Relaxed surfaces of K2NiO3 (Cmcm)

Miller indices refer to the conventional cell with roughly a = 10.0 Å, b = 6.5 Å, c = 5.5 Å. A slab's termination, or an adsorbate's site, needn't be the most stable one. Unless it was free, the lattice is the bulk crystal's, which may come from another functional.

A (221) slab (20 K, 10 Ni and 30 O atoms), relaxed in r2SCAN+U with the first 24 atoms held:
60
Lattice="5.9459 0 0 2.0719 12.0353 0 0 0 28.5267" pbc="T T F"
Ni 3.691 1.086 12.178
O 4.881 2.47 12.408
O 4.939 11.494 12.414
K 6.022 6.933 12.505
K 1.19 3.828 12.689
O 7.157 9.83 12.72
O 2.663 6.498 13.337
K 0.612 0.465 13.368
O 2.867 1.822 13.649
O 4.881 4.834 13.643
K 3.798 9.395 13.552
Ni 4.057 3.206 13.879
Ni 3.691 5.814 14.647
O 2.867 4.186 14.883
O 4.881 7.198 14.878
K 6.022 11.66 14.974
O 5.085 2.522 15.19
K 7.136 8.555 15.159
K 6.558 5.192 15.837
O 2.663 11.225 15.807
K 1.726 2.087 16.022
O 2.867 6.55 16.118
O 4.881 9.561 16.113
Ni 4.057 7.933 16.349
K 2.986 5.93 7.969
K 6.181 11.823 8.567
O 4.95 4.436 8.658
O 6.925 7.269 8.758
Ni 6.014 5.701 9.162
O 2.385 1.254 9.688
O 4.737 6.789 9.792
Ni 5.812 8.271 9.793
O 6.887 9.758 9.881
K 5.985 2.502 9.969
O 1.286 5.168 10.285
K 3.137 11 10.514
O 2.486 1.846 10.937
K 2.603 7.783 10.924
O 4.839 0.142 11.082
K 3.713 4.641 11.062
O 4.904 9.131 11.139
Ni 6.107 10.494 11.377
Ni 3.713 10.561 17.149
O 2.909 8.878 17.445
O 4.916 11.924 17.388
K 4.035 4.379 17.465
K 5.145 1.236 17.603
O 5.262 7.173 17.59
K 6.683 10.055 18.013
O 6.462 3.852 18.242
K 1.764 6.518 18.558
O 2.933 11.297 18.646
Ni 1.936 0.749 18.734
O 3.011 2.231 18.735
O 5.363 7.765 18.838
Ni 1.734 3.319 19.365
O 0.823 1.751 19.768
O 2.798 4.584 19.868
K 3.639 9.233 19.96
K 4.763 3.09 20.558
